Relaxed structures: Pm-3m LaMg(100) on C2/c Ba2ZnO3(001)

4 cells of LaMg(100) on 2 of Ba2ZnO3(001), with [011] along [100]; the film is strained by +3.5% and +1.1% in the plane and −3.6% along its normal. The learned potential PET-MAD placed the film on the substrate, for up to three pairs of terminations. DFT then relaxed up to 6 Å on each side of the interface, with the rest of the substrate held and the rest of the film rigid, and the same atoms of each slab alone.

The interface (24 Ba, 12 La, 12 Mg, 36 O and 12 Zn atoms), relaxed in r2SCAN+rVV10:
96
Lattice="5.8028 0 0 0 11.3282 0 0 0 43.2" pbc="T T F"
O 0.705 4.355 7.114
O 3.606 10.02 7.114
Ba 3.178 4.28 7.429
Ba 0.277 9.944 7.429
O 2.915 1.947 8.277
O 0.014 7.611 8.277
Zn 3.253 0.021 8.447
Zn 0.351 5.685 8.447
Ba 0.329 2.322 8.488
Ba 3.23 7.986 8.488
O 4.865 4.572 9.606
O 2.006 5.615 9.572
O 1.963 10.236 9.606
O 4.907 11.279 9.572
Zn 3.605 5.649 10.691
Zn 0.703 11.313 10.691
Ba 3.586 2.306 10.876
Ba 0.684 7.97 10.876
O 0.956 1.919 11.089
O 3.857 7.583 11.089
Ba 0.692 4.479 11.798
Ba 3.593 10.143 11.798
O 3.439 4.546 12.333
O 0.537 10.21 12.333
O 3.748 1.118 13.195
O 0.846 6.782 13.195
Ba 0.7 1.177 13.707
Ba 3.602 6.841 13.707
O 0.402 3.725 14.43
O 3.303 9.389 14.43
Ba 3.605 3.339 14.678
Ba 0.704 9.003 14.678
Zn 0.693 5.641 14.811
Zn 3.594 11.305 14.811
O 2.332 1.077 15.897
O 2.332 5.631 15.897
O 5.234 6.741 15.897
O 5.234 11.295 15.897
Zn 3.972 5.641 16.984
Zn 1.07 11.305 16.984
Ba 1.06 3.339 17.117
Ba 3.961 9.003 17.117
O 4.263 3.725 17.365
O 1.361 9.389 17.365
Ba 3.964 1.177 18.087
Ba 1.063 6.841 18.087
O 0.917 1.118 18.6
O 3.818 6.782 18.6
O 1.226 4.546 19.462
O 4.127 10.21 19.462
Ba 3.985 4.491 19.955
Ba 1.084 10.138 19.962
O 3.669 1.91 20.689
O 0.768 7.59 20.706
Ba 1.095 2.326 20.924
Ba 3.987 7.979 20.95
Zn 1.077 5.682 21.086
Zn 3.984 11.326 21.082
O 2.725 5.723 22.146
O 5.62 0.048 22.165
O 5.615 4.575 22.155
O 2.739 10.211 22.176
Zn 1.478 0.014 23.19
Zn 4.348 5.667 23.229
Ba 4.336 2.36 23.29
Ba 1.441 8.023 23.391
O 1.805 1.87 23.725
O 4.642 7.545 23.734
Ba 1.429 4.481 24.4
Ba 4.368 10.127 24.426
O 4.232 4.549 24.852
O 1.307 10.312 24.875
La 1.514 1.062 26.118
La 4.378 6.898 26.149
Mg 1.433 9.286 26.752
La 4.391 3.328 26.899
La 1.409 6.302 27.86
Mg 4.351 11.249 27.934
Mg 1.492 3.009 28.754
Mg 4.328 5.372 29.27
La 4.374 8.42 30.095
La 1.46 11.101 30.069
La 4.377 2.31 30.436
La 1.443 5.417 30.831
Mg 1.457 2.554 32.383
Mg 4.358 5.386 32.383
Mg 1.457 8.218 32.383
Mg 4.358 11.05 32.383
La 4.358 2.552 34.291
La 1.457 5.384 34.291
La 4.358 8.216 34.291
La 1.457 11.048 34.291
Mg 1.462 2.549 36.185
Mg 4.363 5.381 36.185
Mg 1.462 8.213 36.185
Mg 4.363 11.046 36.185

The strained slab of Pm-3m LaMg(100) alone (12 La and 12 Mg atoms), relaxed in r2SCAN+rVV10:
24
Lattice="5.8028 0 0 0 11.3282 0 0 0 22.4" pbc="T T F"
La 4.375 2.518 6.47
La 1.474 5.35 6.47
La 4.375 8.182 6.47
La 1.474 11.014 6.47
Mg 1.474 2.518 8.249
Mg 4.375 5.35 8.249
Mg 1.474 8.182 8.249
Mg 4.375 11.014 8.249
La 4.375 2.518 10.1
La 1.474 5.35 10.1
La 4.375 8.182 10.1
La 1.474 11.014 10.1
Mg 1.474 2.519 12.034
Mg 4.375 5.351 12.034
Mg 1.474 8.183 12.034
Mg 4.375 11.015 12.034
La 4.375 2.517 13.942
La 1.474 5.349 13.942
La 4.375 8.181 13.942
La 1.474 11.014 13.942
Mg 1.479 2.514 15.835
Mg 4.38 5.347 15.835
Mg 1.479 8.179 15.835
Mg 4.38 11.011 15.835

The interface (24 Ba, 12 La, 12 Mg, 36 O and 12 Zn atoms), relaxed in r2SCAN+rVV10:
96
Lattice="5.8028 0 0 0 11.3282 0 0 0 43.2" pbc="T T F"
O 0.705 4.355 6.839
O 3.606 10.02 6.839
Ba 3.178 4.28 7.154
Ba 0.277 9.944 7.154
O 2.915 1.947 8.002
O 0.014 7.611 8.002
Zn 3.253 0.021 8.171
Ba 0.329 2.322 8.213
Zn 0.351 5.685 8.171
Ba 3.23 7.986 8.213
O 4.865 4.572 9.331
O 2.006 5.615 9.297
O 1.963 10.236 9.331
O 4.907 11.279 9.297
Zn 3.605 5.649 10.416
Zn 0.703 11.313 10.416
Ba 3.586 2.306 10.601
Ba 0.684 7.97 10.601
O 0.956 1.919 10.813
O 3.857 7.583 10.813
Ba 0.692 4.479 11.523
Ba 3.593 10.143 11.523
O 3.439 4.546 12.058
O 0.537 10.21 12.058
O 3.748 1.118 12.92
O 0.846 6.782 12.92
Ba 0.7 1.177 13.432
Ba 3.602 6.841 13.432
O 0.402 3.725 14.155
O 3.303 9.389 14.155
Ba 3.605 3.339 14.402
Ba 0.704 9.003 14.402
Zn 0.693 5.641 14.535
Zn 3.594 11.305 14.535
O 2.332 1.077 15.622
O 2.332 5.631 15.622
O 5.234 6.741 15.622
O 5.234 11.295 15.622
Zn 3.972 5.641 16.709
Zn 1.07 11.305 16.709
Ba 1.06 3.339 16.842
Ba 3.961 9.003 16.842
O 4.263 3.725 17.09
O 1.361 9.389 17.09
Ba 3.964 1.177 17.812
Ba 1.063 6.841 17.812
O 0.917 1.118 18.325
O 3.818 6.782 18.325
O 1.226 4.546 19.186
O 4.127 10.21 19.186
Ba 3.962 4.501 19.724
Ba 1.06 10.146 19.727
O 3.72 1.933 20.407
O 0.824 7.597 20.433
Ba 1.064 2.327 20.614
Ba 3.96 7.982 20.648
Zn 3.955 0.001 20.808
Zn 1.054 5.672 20.836
O 5.573 4.587 21.9
O 2.685 10.249 21.899
O 5.552 11.314 21.947
O 2.637 5.658 22
Zn 1.432 0.093 23.007
Ba 4.32 2.286 23.024
O 1.78 1.995 23.119
Zn 4.326 5.742 23.056
Ba 1.413 7.964 23.129
O 4.669 7.656 23.159
Ba 4.332 9.986 24.043
Ba 1.419 4.258 24.068
O 4.124 4.396 24.444
O 1.198 10.191 24.47
Mg 4.247 4.615 26.349
Mg 1.337 10.555 26.363
Mg 1.296 6.254 27.291
Mg 4.155 8.41 27.303
La 4.197 0.229 28.831
La 1.279 3.143 28.831
La 1.276 8.887 29.224
La 4.192 5.879 29.296
Mg 1.295 0.391 30.941
Mg 4.184 3.002 30.936
Mg 1.291 5.927 30.961
Mg 4.179 8.819 30.965
La 4.188 0.284 32.891
La 1.286 3.116 32.891
La 4.188 5.948 32.891
La 1.286 8.78 32.891
Mg 1.29 0.283 34.731
Mg 4.192 3.115 34.731
Mg 1.29 5.947 34.731
Mg 4.192 8.779 34.731
La 4.192 0.281 36.492
La 1.29 3.113 36.492
La 4.192 5.945 36.492
La 1.29 8.777 36.492

The strained slab of Pm-3m LaMg(100) alone (12 La and 12 Mg atoms), relaxed in r2SCAN+rVV10:
24
Lattice="5.8028 0 0 0 11.3282 0 0 0 22.4" pbc="T T F"
Mg 1.339 0.314 6.382
Mg 4.195 3.148 6.381
Mg 1.343 5.979 6.381
Mg 4.197 8.815 6.382
La 4.227 0.317 8.37
La 1.308 3.149 8.37
La 4.228 5.98 8.369
La 1.309 8.812 8.37
Mg 1.327 0.316 10.306
Mg 4.209 3.15 10.306
Mg 1.328 5.98 10.306
Mg 4.21 8.814 10.306
La 4.219 0.318 12.238
La 1.317 3.15 12.238
La 4.219 5.982 12.238
La 1.317 8.814 12.238
Mg 1.321 0.317 14.077
Mg 4.223 3.149 14.077
Mg 1.321 5.981 14.077
Mg 4.223 8.813 14.077
La 4.223 0.315 15.839
La 1.321 3.147 15.839
La 4.223 5.979 15.839
La 1.321 8.811 15.839
